Relaxed structures: P63mc MoN(10-10) on I4/mmm Ba2SnO4(001)

1 cell of MoN(10-10) on 2 of Ba2SnO4(001), with [1-210] along [1-10]; the film is strained by +4.0% and +2.2% in the plane and −2.2% along its normal. The learned potential PET-MAD placed the film on the substrate, for up to three pairs of terminations. DFT then relaxed up to 6 Å on each side of the interface, with the rest of the substrate held and the rest of the film rigid, and the same atoms of each slab alone.

The interface (12 Ba, 24 Mo, 24 N, 24 O and 6 Sn atoms), relaxed in r2SCAN+rVV10:
90
Lattice="4.1438 4.1438 0 -4.1438 4.1438 0 0 0 46.08" pbc="T T F"
O -0.004 0.003 6.707
O -0.004 4.147 6.707
Ba -2.071 2.072 6.804
Ba 2.072 2.072 6.804
O -0.002 2.074 8.749
O -2.075 4.144 8.748
Sn -0.004 4.145 8.746
O 2.069 4.144 8.748
Sn 4.14 4.145 8.746
O -0.002 6.217 8.749
Ba 2.067 2.071 10.691
Ba 2.067 6.215 10.691
O -0.001 0.005 10.815
O -0.001 4.149 10.815
O -2.072 2.072 13.311
O 2.072 2.072 13.311
Ba 0 0 13.436
Ba 0 4.144 13.436
Sn -2.072 2.072 15.382
O 0 2.072 15.382
Sn 2.072 2.072 15.382
O -2.072 4.144 15.382
O 2.072 4.144 15.382
O 0 6.216 15.382
Ba 0 0 17.329
Ba 0 4.144 17.329
O -2.072 2.072 17.453
O 2.072 2.072 17.453
O -4.086 4.089 19.961
O -0.052 4.198 19.961
Ba -2.084 2.087 20.066
Ba -2.054 6.2 20.066
O 0.005 2.071 21.914
O 2.076 4.146 21.913
Sn -0.009 0.012 22.031
Sn 0.016 4.131 22.031
O -2.069 4.143 22.089
O 0.003 6.215 22.088
Ba -2.066 2.071 23.895
Ba 2.075 2.074 23.895
O 0.191 3.953 24.116
O 3.956 4.33 24.117
N -2.054 4.192 26.015
N 0.05 6.23 26.013
Mo -3.954 3.981 26.395
Mo -0.157 4.329 26.398
Mo -1.982 2.101 27.022
Mo 2.101 2.155 27.021
N 0.054 2.184 27.376
N 2.188 4.196 27.365
N -3.136 3.248 28.383
N -0.893 5.147 28.384
Mo 1.172 1.181 29.2
Mo -1.049 3.083 29.187
Mo 3.09 3.099 29.177
Mo 1.177 5.31 29.191
N -0.88 1 29.93
N 1.007 3.266 29.931
N -2.007 4.207 30.793
N 0.066 6.276 30.777
Mo -2.035 2.129 31.483
Mo -1.983 6.292 31.481
Mo 0.034 0.053 31.706
Mo 0.084 4.215 31.706
N 0.069 2.127 32.375
N 2.136 4.211 32.391
N -2.966 3.089 33.229
N -1.042 5.33 33.235
Mo -0.856 3.265 34.012
Mo -3.131 5.143 34.016
Mo 1.011 5.142 34.026
Mo -0.855 7.413 34.03
N -1.039 1.179 34.819
N 1.184 3.094 34.822
N -1.975 4.172 35.676
N 0.042 6.3 35.681
Mo -4.021 4.237 36.425
Mo 0.105 4.246 36.426
Mo -2.072 2.126 36.513
Mo -2.005 6.195 36.513
N 0.044 2.154 37.195
N 2.169 4.171 37.195
N -3.071 3.191 38.315
N -0.945 5.204 38.316
Mo 1.073 1.226 38.731
Mo -0.942 3.003 38.74
Mo 3.021 3.192 38.74
Mo 1.239 5.203 38.726
N -0.926 1.038 39.46
N 1.051 3.206 39.461

The strained slab of P63mc MoN(10-10) alone (24 Mo and 24 N atoms), relaxed in r2SCAN+rVV10:
48
Lattice="4.1438 4.1438 0 -4.1438 4.1438 0 0 0 26.88" pbc="T T F"
N -1.989 4.156 6.796
N 0.022 6.288 6.796
Mo -2.115 2.138 7.544
Mo -3.912 4.191 7.504
Mo 0.051 4.363 7.503
Mo -1.998 6.162 7.54
N 0.021 2.162 7.914
N 2.171 4.157 7.903
N -3.115 3.16 9.068
N -0.976 5.16 9.067
Mo 1.088 1.088 9.773
Mo -1.017 3.08 9.78
Mo 3.088 3.115 9.773
Mo 1.096 5.218 9.765
N -0.941 0.994 10.578
N 1.01 3.199 10.581
N -2.022 4.202 11.425
N 0.067 6.253 11.407
Mo -2.03 2.126 12.121
Mo -1.978 6.288 12.119
Mo 0.038 0.05 12.344
Mo 0.088 4.211 12.344
N 0.074 2.124 13.013
N 2.141 4.208 13.029
N -2.962 3.086 13.867
N -1.037 5.327 13.873
Mo -0.851 3.262 14.65
Mo -3.126 5.14 14.653
Mo 1.016 5.138 14.664
Mo -0.851 7.409 14.668
N -1.035 1.175 15.457
N 1.188 3.09 15.46
N -1.971 4.168 16.314
N 0.047 6.296 16.319
Mo -4.017 4.234 17.063
Mo 0.11 4.243 17.064
Mo -2.068 2.123 17.15
Mo -2 6.191 17.151
N 0.049 2.15 17.833
N 2.173 4.168 17.833
N -3.066 3.187 18.953
N -0.941 5.201 18.954
Mo 1.078 1.223 19.369
Mo -0.937 3 19.378
Mo 3.025 3.188 19.378
Mo 1.244 5.2 19.364
N -0.922 1.034 20.098
N 1.055 3.202 20.099

The interface (12 Ba, 24 Mo, 24 N, 24 O and 6 Sn atoms), relaxed in r2SCAN+rVV10:
90
Lattice="4.1438 4.1438 0 -4.1438 4.1438 0 0 0 46.08" pbc="T T F"
O -0.004 0.003 6.729
O -0.004 4.147 6.729
Ba -2.071 2.072 6.827
Ba 2.072 2.072 6.827
O -0.002 2.074 8.772
O -2.075 4.144 8.771
Sn -0.004 4.145 8.769
O 2.069 4.144 8.771
Sn 4.14 4.145 8.769
O -0.002 6.217 8.772
Ba 2.067 2.071 10.714
Ba 2.067 6.215 10.714
O -0.001 0.005 10.838
O -0.001 4.149 10.838
O -2.072 2.072 13.334
O 2.072 2.072 13.334
Ba 0 0 13.459
Ba 0 4.144 13.459
Sn -2.072 2.072 15.405
O 0 2.072 15.405
Sn 2.072 2.072 15.405
O -2.072 4.144 15.405
O 2.072 4.144 15.405
O 0 6.216 15.405
Ba 0 0 17.351
Ba 0 4.144 17.351
O -2.072 2.072 17.476
O 2.072 2.072 17.476
O 0.062 4.078 19.984
O 4.079 4.204 19.984
Ba 2.053 2.089 20.087
Ba 2.09 6.195 20.087
O -2.073 4.147 21.921
O 0.004 6.213 21.922
O -0.005 2.069 22.123
O 2.071 4.137 22.123
Sn -0.021 4.158 22.057
Sn 0.016 8.265 22.057
Ba 2.038 2.07 23.917
Ba 2.073 6.18 23.919
O -3.954 3.971 24.128
O -0.171 4.331 24.129
N 0.13 2.135 26.153
N 2.136 4.272 26.152
Mo -0.054 0.127 26.785
Mo 0.128 4.086 26.782
Mo -1.837 2.215 26.982
Mo 2.219 2.308 26.979
N -2 4.301 27.288
N 0.159 6.285 27.293
N -0.887 1.153 28.419
N 1.156 3.257 28.416
Mo -0.859 3.295 29.112
Mo -0.853 7.422 29.113
Mo -2.998 5.243 29.159
Mo 1.1 5.285 29.16
N -2.974 3.231 29.943
N -0.911 5.309 29.951
N 0.047 2.281 30.785
N 2.276 4.19 30.785
Mo -2.042 2.098 31.59
Mo -3.911 4.364 31.587
Mo 0.233 4.367 31.605
Mo -2.045 6.24 31.601
N -1.879 4.188 32.393
N 0.045 6.43 32.382
N -0.916 1.164 33.228
N 1.154 3.229 33.243
Mo 1.126 1.156 33.912
Mo 1.177 5.318 33.909
Mo -0.95 3.224 34.135
Mo -0.9 7.385 34.135
N -2.995 3.234 34.835
N -0.918 5.303 34.824
N 0.178 2.128 35.682
N 2.121 4.337 35.683
Mo 0.022 0.072 36.462
Mo -1.863 2.25 36.464
Mo 2.243 2.29 36.454
Mo 0.061 4.173 36.456
N -2.015 4.325 37.2
N 0.17 6.28 37.202
N -0.922 1.161 38.351
N 1.147 3.231 38.351
Mo -0.972 3.283 38.693
Mo -0.873 7.322 38.69
Mo -2.869 5.183 38.795
Mo 1.028 5.425 38.796
N -2.995 3.229 39.473
N -0.921 5.303 39.472

The strained slab of P63mc MoN(10-10) alone (24 Mo and 24 N atoms), relaxed in r2SCAN+rVV10:
48
Lattice="4.1438 4.1438 0 -4.1438 4.1438 0 0 0 26.88" pbc="T T F"
N 0.17 2.184 6.784
N 2.19 4.306 6.785
Mo -0.007 0.132 7.52
Mo -1.778 2.21 7.518
Mo 2.218 2.363 7.514
Mo 0.136 4.129 7.517
N -1.971 4.323 7.906
N 0.185 6.31 7.905
N -0.895 1.172 9.055
N 1.178 3.243 9.053
Mo -0.891 3.244 9.74
Mo -0.9 7.384 9.741
Mo -2.933 5.289 9.786
Mo 1.148 5.343 9.786
N -2.964 3.245 10.566
N -0.893 5.314 10.575
N 0.063 2.293 11.418
N 2.292 4.201 11.418
Mo -2.026 2.11 12.216
Mo -3.894 4.376 12.213
Mo 0.25 4.38 12.231
Mo -2.028 6.253 12.227
N -1.863 4.2 13.019
N 0.062 6.442 13.008
N -0.899 1.176 13.854
N 1.171 3.241 13.869
Mo 1.142 1.168 14.538
Mo 1.194 5.33 14.536
Mo -0.933 3.236 14.761
Mo -0.883 7.397 14.761
N -0.902 5.316 15.45
N -2.978 3.247 15.461
N 0.195 2.14 16.308
N 2.138 4.349 16.309
Mo 0.039 0.085 17.089
Mo -1.846 2.262 17.09
Mo 2.26 2.303 17.08
Mo 0.077 4.186 17.082
N -1.998 4.338 17.826
N 0.187 6.292 17.828
N -0.905 1.173 18.977
N 1.164 3.243 18.977
Mo -0.956 3.296 19.319
Mo -0.856 7.334 19.316
Mo -2.853 5.195 19.421
Mo 1.044 5.438 19.422
N -2.978 3.241 20.1
N -0.904 5.315 20.099
